Relaxed point defects in CaAl2O4 (Pnma)

Each is one defect in a periodic cell, named by the atoms that it adds and removes. Nearby atoms may have rearranged, and its site needn't be the most stable one. Unless it was free, the lattice is the bulk crystal's, which may come from another functional.

One interstitial H atom (Al32Ca16HO64, charge +1), loosely relaxed in r2SCAN:
113
Lattice="-8.9078 -5.7339 0 8.9078 -5.7339 0 0 -5.7339 10.3129" pbc="T T T"
O 1.005 -9.318 0.201
O -7.903 -6.451 0.201
O 1.006 -6.451 0.197
O 1.007 -3.584 0.198
O 3.77 -9.317 0.747
O -5.138 -6.452 0.746
O 3.769 -6.449 0.751
O 3.769 -3.586 0.751
Al -0.738 -9.315 1.059
Al -3.901 -7.885 1.144
Al 5.007 -7.885 1.143
Al 8.169 -6.454 1.059
Al -0.735 -6.45 1.064
Al -3.905 -5.017 1.142
Al -0.735 -3.585 1.063
Al 5.002 -5.018 1.152
Ca 2.157 -10.752 1.59
O -2.646 -9.316 1.582
Ca -6.758 -7.889 1.598
Ca 2.149 -7.881 1.598
O -2.649 -6.451 1.585
O 6.262 -6.453 1.582
Ca 2.15 -5.017 1.613
O -2.648 -3.585 1.585
O -0.252 -10.752 2.212
O -0.241 -7.884 2.226
O -0.238 -5.017 2.226
O -0.241 -2.151 2.226
O -4.684 -7.894 2.933
O 4.224 -7.875 2.933
O -4.702 -5.018 2.944
O 4.218 -5.018 2.94
Ca -2.326 -10.751 3.546
Ca -2.306 -5.017 3.537
O 1.801 -12.188 3.551
O 1.801 -9.315 3.551
Ca -2.301 -7.878 3.554
Ca 6.607 -7.89 3.554
O 1.805 -6.45 3.58
O 1.805 -3.585 3.581
Al 0.486 -10.752 3.939
Al -8.358 -7.89 4.007
Al 0.55 -7.878 4.006
Al 0.54 -5.017 4.012
Al -5.191 -9.324 4.099
Al 3.718 -9.275 4.051
Al -5.19 -6.494 4.051
Al 3.717 -6.445 4.099
O -0.687 -12.175 4.417
O -0.686 -9.327 4.416
O -0.7 -6.451 4.422
O -0.7 -3.584 4.422
O 5.408 -9.365 4.975
O -3.447 -9.311 4.96
O 5.461 -6.458 4.961
O -3.5 -6.403 4.974
H 2.239 -10.751 5.288
O 3.255 -10.751 5.294
O -5.471 -10.751 5.357
O -5.485 -7.877 5.356
O 3.423 -7.891 5.356
O 0.793 -10.751 5.843
O 0.686 -13.617 5.896
O 0.685 -7.886 5.895
O 0.679 -5.017 5.897
Al -3.729 -10.751 6.215
Al -3.744 -7.883 6.217
Al 5.164 -7.885 6.218
Al -0.546 -12.201 6.291
Al 5.275 -10.751 6.274
Al -0.545 -9.303 6.291
Al 8.365 -9.314 6.303
Al -0.544 -6.455 6.304
O -1.82 -13.626 6.723
O -1.77 -10.752 6.711
O -1.82 -7.876 6.723
Ca -6.615 -9.335 6.766
Ca 2.293 -6.434 6.766
O -1.805 -5.017 6.75
Ca 2.297 -12.257 6.883
Ca 2.297 -9.245 6.883
O -4.224 -12.185 7.379
O 4.673 -12.167 7.379
O -4.224 -9.316 7.379
O 4.674 -9.335 7.379
O 0.228 -15.049 8.09
O 0.233 -12.182 8.082
O 0.234 -9.321 8.081
O 0.228 -6.454 8.09
Ca -2.159 -12.183 8.699
O -6.268 -10.751 8.739
O 2.642 -10.751 8.749
Ca -2.158 -9.319 8.698
Ca 6.757 -9.311 8.717
Ca -2.15 -6.457 8.716
O 2.644 -13.623 8.754
O 2.644 -7.88 8.754
Al -5.005 -12.182 9.176
Al 3.916 -12.181 9.199
Al -5.004 -9.321 9.176
Al 3.916 -9.322 9.199
Al 0.714 -13.624 9.267
Al -8.186 -10.752 9.255
Al 0.715 -10.751 9.267
Al 0.715 -7.878 9.266
O -3.768 -13.621 9.571
O -3.769 -10.752 9.571
O 5.144 -10.752 9.579
O -3.768 -7.882 9.571
O -1.022 -13.615 10.115
O -1.023 -10.751 10.113
O 7.888 -10.751 10.111
O -1.022 -7.888 10.115

One interstitial H atom (Al32Ca16HO64, charge -1), loosely relaxed in r2SCAN:
113
Lattice="-8.9078 -5.7339 0 8.9078 -5.7339 0 0 -5.7339 10.3129" pbc="T T T"
O 1.01 -9.309 0.178
O -7.88 -6.449 0.188
O 1.016 -6.45 0.189
O 1.011 -3.59 0.178
O 3.776 -9.297 0.7
O -5.068 -6.449 0.655
O 3.758 -6.45 0.704
O 3.776 -3.603 0.7
Al -0.722 -9.325 1.048
Al -0.725 -6.449 1.045
Al -0.722 -3.574 1.047
Al -3.888 -7.893 1.113
Al 5.003 -7.874 1.109
Al 8.198 -6.451 1.057
Al -3.887 -5.007 1.114
Al 5.003 -5.025 1.109
O -2.622 -9.338 1.527
O -2.617 -6.451 1.549
O -2.622 -3.561 1.527
Ca 2.187 -10.724 1.601
Ca -6.72 -7.909 1.598
Ca 2.159 -7.887 1.596
O 6.258 -6.45 1.551
Ca 2.158 -5.013 1.595
O -0.227 -10.763 2.231
O -0.225 -7.887 2.209
O -0.225 -5.011 2.208
O -0.227 -2.138 2.231
H -5.995 -6.451 2.551
O -4.559 -7.999 2.908
O 4.217 -7.863 2.913
O 4.217 -5.036 2.912
O -4.559 -4.9 2.908
Ca -2.321 -10.749 3.523
Ca -2.303 -7.886 3.53
Ca 6.586 -7.883 3.523
Ca -2.303 -5.013 3.529
O 1.806 -9.314 3.577
O 1.808 -6.449 3.564
O 1.806 -3.585 3.576
O 1.629 -12.184 4.026
Al 0.55 -7.889 3.999
Al -5.247 -6.449 3.963
Al 0.55 -5.01 3.999
Al 0.505 -10.759 4.066
Al -5.159 -9.331 4.081
Al 3.748 -9.301 4.081
Al -8.404 -7.875 4.065
Al 3.722 -6.45 4.088
O -0.702 -9.31 4.409
O -0.683 -6.449 4.398
O -0.702 -3.59 4.408
O -0.806 -12.183 4.461
O -3.446 -6.449 4.925
O -3.423 -9.34 4.96
O 5.484 -9.293 4.96
O 5.448 -6.45 4.952
O -5.479 -10.752 5.342
O 3.449 -10.722 5.309
O -5.459 -7.911 5.309
O 3.429 -7.88 5.342
O 0.611 -13.655 5.95
O 0.61 -10.712 5.95
O 0.675 -7.878 5.887
O 0.674 -5.021 5.887
Al 5.158 -10.756 6.175
Al -3.735 -10.749 6.21
Al -3.75 -7.877 6.174
Al 5.173 -7.884 6.21
Al -0.602 -12.184 6.318
Al -0.577 -9.303 6.305
Al 8.331 -9.33 6.304
Al -0.557 -6.45 6.283
Ca 2.26 -12.183 6.611
Ca -6.622 -9.312 6.743
Ca 2.286 -9.322 6.743
O -1.821 -7.875 6.723
O -1.821 -5.024 6.723
O -1.85 -13.621 6.766
O -1.849 -10.746 6.765
Ca 2.29 -6.449 6.753
O 4.662 -12.183 7.338
O -4.24 -12.183 7.369
O -4.241 -9.307 7.357
O 4.667 -9.325 7.357
O 0.214 -15.069 8.09
O 0.212 -12.183 8.088
O 0.215 -9.298 8.09
O 0.229 -6.45 8.08
O 2.627 -13.614 8.699
Ca -2.161 -12.182 8.712
O 2.628 -10.753 8.699
O -6.267 -10.748 8.712
Ca -2.158 -9.306 8.699
Ca 6.75 -9.328 8.699
O 2.64 -7.885 8.711
Ca -2.162 -6.449 8.686
Al -4.994 -12.184 9.136
Al 3.88 -12.184 9.114
Al -5.005 -9.309 9.134
Al 3.903 -9.323 9.134
Al 0.721 -13.618 9.233
Al -8.177 -10.753 9.248
Al 0.721 -10.749 9.234
Al 0.73 -7.88 9.248
O -3.752 -13.645 9.531
O 5.134 -10.763 9.534
O -3.753 -10.722 9.531
O -3.773 -7.87 9.535
O -1.013 -13.62 10.103
O 7.901 -10.762 10.109
O -1.013 -10.748 10.102
O -1.007 -7.871 10.108

One interstitial H atom (Al64Ca32HO128, atomic moments summing to 0.7 μB), relaxed in r2SCAN:
225
Lattice="-8.9078 0 10.3129 -8.9078 0 -10.3129 -8.9078 -11.4678 0" pbc="T T T"
O -14.049 -6.451 -9.57
Al -9.641 -0.717 -9.266
Al -12.815 -5.017 -9.169
Ca -15.661 -7.878 -8.7
O -11.559 -3.591 -8.74
O -18.097 -10.708 -8.079
O -9.188 -2.193 -8.079
H -7.977 -0.716 -8.053
O -13.594 -7.884 -7.379
O -13.595 -5.018 -7.379
Ca -20.114 -10.75 -6.764
Ca -11.206 -5.018 -6.767
Ca -11.206 -2.151 -6.764
O -16.006 -9.32 -6.726
O -16.004 -6.45 -6.732
O -7.068 -0.716 -6.552
Al -17.266 -10.735 -6.264
Al -17.268 -7.879 -6.296
Al -8.358 -2.166 -6.264
Al -14.083 -9.317 -6.21
Al -14.087 -6.45 -6.214
Al -14.087 -3.584 -6.215
O -18.503 -9.31 -5.884
O -9.596 -3.591 -5.884
O -9.589 -0.716 -5.891
O -12.339 -9.312 -5.354
O -12.345 -6.449 -5.355
O -12.346 -3.584 -5.354
O -12.346 -0.717 -5.353
O -14.376 -7.882 -4.956
O -14.377 -5.017 -4.957
O -14.377 -2.15 -4.957
O -14.36 -10.739 -4.942
O -17.14 -10.741 -4.392
O -17.128 -7.88 -4.41
O -17.129 -5.017 -4.415
O -8.221 -5.021 -4.41
O -8.232 -2.16 -4.392
Al -21.545 -10.751 -4.096
Al -12.631 -10.746 -4.092
Al -12.634 -7.882 -4.096
Al -12.636 -5.017 -4.096
Al -12.637 -2.15 -4.096
Al -18.368 -9.311 -4.001
Al -9.456 -6.452 -4.011
Al -18.364 -6.449 -4.011
Al -9.461 -3.59 -4.001
Al -9.464 -0.717 -4.002
O -19.632 -10.749 -3.572
O -19.628 -7.882 -3.574
O -10.718 -7.883 -3.578
O -10.72 -5.019 -3.574
O -10.725 -2.152 -3.572
Ca -6.612 -0.717 -3.56
Ca -15.517 -9.312 -3.538
Ca -15.518 -6.449 -3.545
Ca -15.519 -3.584 -3.548
Ca -6.609 -3.588 -3.539
O -22.038 -9.316 -2.933
O -13.126 -9.312 -2.929
O -13.131 -6.45 -2.933
O -13.131 -3.585 -2.933
O -13.133 -0.716 -2.933
O -4.219 -0.717 -2.931
O -17.589 -9.313 -2.215
O -8.677 -6.452 -2.221
O -17.585 -6.45 -2.22
O -17.587 -3.586 -2.226
O -8.681 -3.588 -2.215
O -8.681 -0.717 -2.217
O -24.08 -10.747 -1.583
O -15.175 -10.749 -1.58
Ca -19.974 -9.317 -1.605
Ca -11.069 -9.315 -1.611
O -15.175 -7.883 -1.575
Ca -19.974 -6.451 -1.609
Ca -11.066 -6.45 -1.609
O -15.174 -5.019 -1.577
O -6.267 -5.018 -1.575
Ca -11.066 -3.584 -1.605
O -15.172 -2.154 -1.583
O -6.267 -2.152 -1.58
Ca -11.067 -0.716 -1.607
Ca -2.161 -0.717 -1.615
Al -17.091 -10.751 -1.057
Al -22.817 -9.315 -1.147
Al -13.912 -9.317 -1.142
Al -17.091 -7.884 -1.056
Al -8.183 -7.884 -1.058
Al -13.912 -6.451 -1.143
Al -17.091 -5.018 -1.059
Al -8.183 -5.018 -1.056
Al -13.91 -3.586 -1.147
Al -5.004 -3.585 -1.142
Al -17.096 -2.151 -1.073
Al -8.183 -2.15 -1.057
Al -13.912 -0.717 -1.146
Al -5.007 -0.717 -1.145
O -21.583 -10.751 -0.742
O -12.679 -10.751 -0.742
O -21.582 -7.881 -0.743
O -12.677 -7.882 -0.74
O -12.675 -5.019 -0.743
O -12.676 -2.15 -0.742
O -3.772 -2.15 -0.742
O -18.832 -10.751 -0.195
O -9.929 -10.749 -0.203
O -18.832 -7.885 -0.195
O -9.927 -7.88 -0.199
O -18.835 -5.021 -0.199
O -9.925 -5.016 -0.195
O -18.837 -2.153 -0.203
O -9.924 -2.15 -0.196
O -16.802 -0.717 0.138
O -16.8 -9.318 0.202
O -7.897 -9.313 0.196
O -16.801 -6.452 0.201
O -7.893 -6.449 0.2
O -16.804 -3.588 0.197
O -7.892 -3.583 0.201
O -7.892 -0.717 0.201
O -22.946 -9.311 0.738
O -14.051 -9.317 0.742
O -14.049 -6.451 0.743
O -14.039 -3.59 0.738
O -5.144 -3.584 0.741
O -14.045 -0.717 0.741
O -5.141 -0.717 0.74
Al -21.714 -10.752 1.144
Al -12.813 -10.75 1.142
Al -18.54 -9.319 1.062
Al -9.645 -9.305 1.053
Al -21.718 -7.882 1.143
Al -12.815 -7.883 1.144
Al -18.543 -6.454 1.061
Al -9.635 -6.447 1.061
Al -12.811 -5.019 1.143
Al -18.553 -3.596 1.053
Al -9.633 -3.582 1.061
Al -3.906 -2.151 1.142
Al -12.807 -2.15 1.143
Al -9.632 -0.717 1.061
Ca -15.658 -10.752 1.61
Ca -24.55 -10.725 1.582
O -20.457 -9.318 1.58
O -11.558 -9.31 1.573
Ca -15.659 -7.887 1.612
O -20.459 -6.453 1.579
O -11.552 -6.448 1.579
Ca -15.661 -5.024 1.613
Ca -6.752 -5.015 1.612
O -11.549 -3.583 1.579
Ca -15.642 -2.176 1.582
Ca -6.75 -2.15 1.611
O -11.548 -0.717 1.579
O -2.645 -0.717 1.575
O -18.046 -10.752 2.225
O -18.046 -7.885 2.225
O -9.141 -7.877 2.224
O -18.049 -5.024 2.224
O -9.139 -5.016 2.225
O -9.138 -2.15 2.225
O -22.503 -10.752 2.938
O -13.592 -10.751 2.934
O -13.595 -7.883 2.934
O -13.594 -5.017 2.934
O -4.685 -2.151 2.934
O -13.595 -2.149 2.937
Ca -20.111 -10.75 3.549
Ca -20.112 -7.883 3.548
Ca -11.206 -7.884 3.546
Ca -11.205 -5.018 3.548
Ca -11.204 -2.151 3.549
O -16.003 -9.317 3.579
O -16.004 -6.451 3.581
O -16.006 -3.581 3.587
O -7.095 -3.584 3.579
O -7.095 -0.717 3.579
Al -17.264 -10.751 4.013
Al -17.266 -7.885 4.014
Al -17.268 -5.021 4.017
Al -8.358 -5.016 4.014
Al -8.357 -2.151 4.013
Al -14.087 -9.317 4.098
Al -14.087 -6.451 4.099
Al -14.083 -3.585 4.103
Al -14.07 -0.717 4.12
Al -5.179 -0.717 4.098
O -18.501 -9.317 4.414
O -18.502 -6.452 4.418
O -9.594 -6.449 4.418
O -9.594 -3.584 4.414
O -9.593 -0.717 4.414
O -12.346 -9.317 4.958
O -12.345 -6.452 4.958
O -12.339 -3.589 4.959
O -12.34 -0.717 4.963
O -14.377 -10.751 5.355
O -14.377 -7.884 5.356
O -14.376 -5.019 5.357
O -14.36 -2.162 5.371
O -17.129 -10.749 5.895
O -17.129 -7.884 5.898
O -8.222 -2.152 5.895
Al -12.636 -7.884 6.216
Al -12.634 -5.02 6.217
Al -12.631 -2.155 6.221
Al -18.365 -9.317 6.298
Al -9.458 -3.585 6.298
Al -9.459 -0.717 6.296
O -19.628 -10.748 6.732
O -10.718 -5.019 6.735
O -10.721 -2.153 6.732
Ca -15.519 -9.317 6.765
Ca -15.518 -6.452 6.768
Ca -6.614 -0.716 6.762
O -13.131 -6.452 7.38
O -13.126 -3.589 7.384
O -17.587 -9.315 8.086
O -8.688 -0.717 8.07
O -15.174 -7.883 8.737
Ca -11.069 -3.586 8.702
Al -17.096 -10.75 9.24
Al -13.912 -6.45 9.17
O -12.678 -5.019 9.573
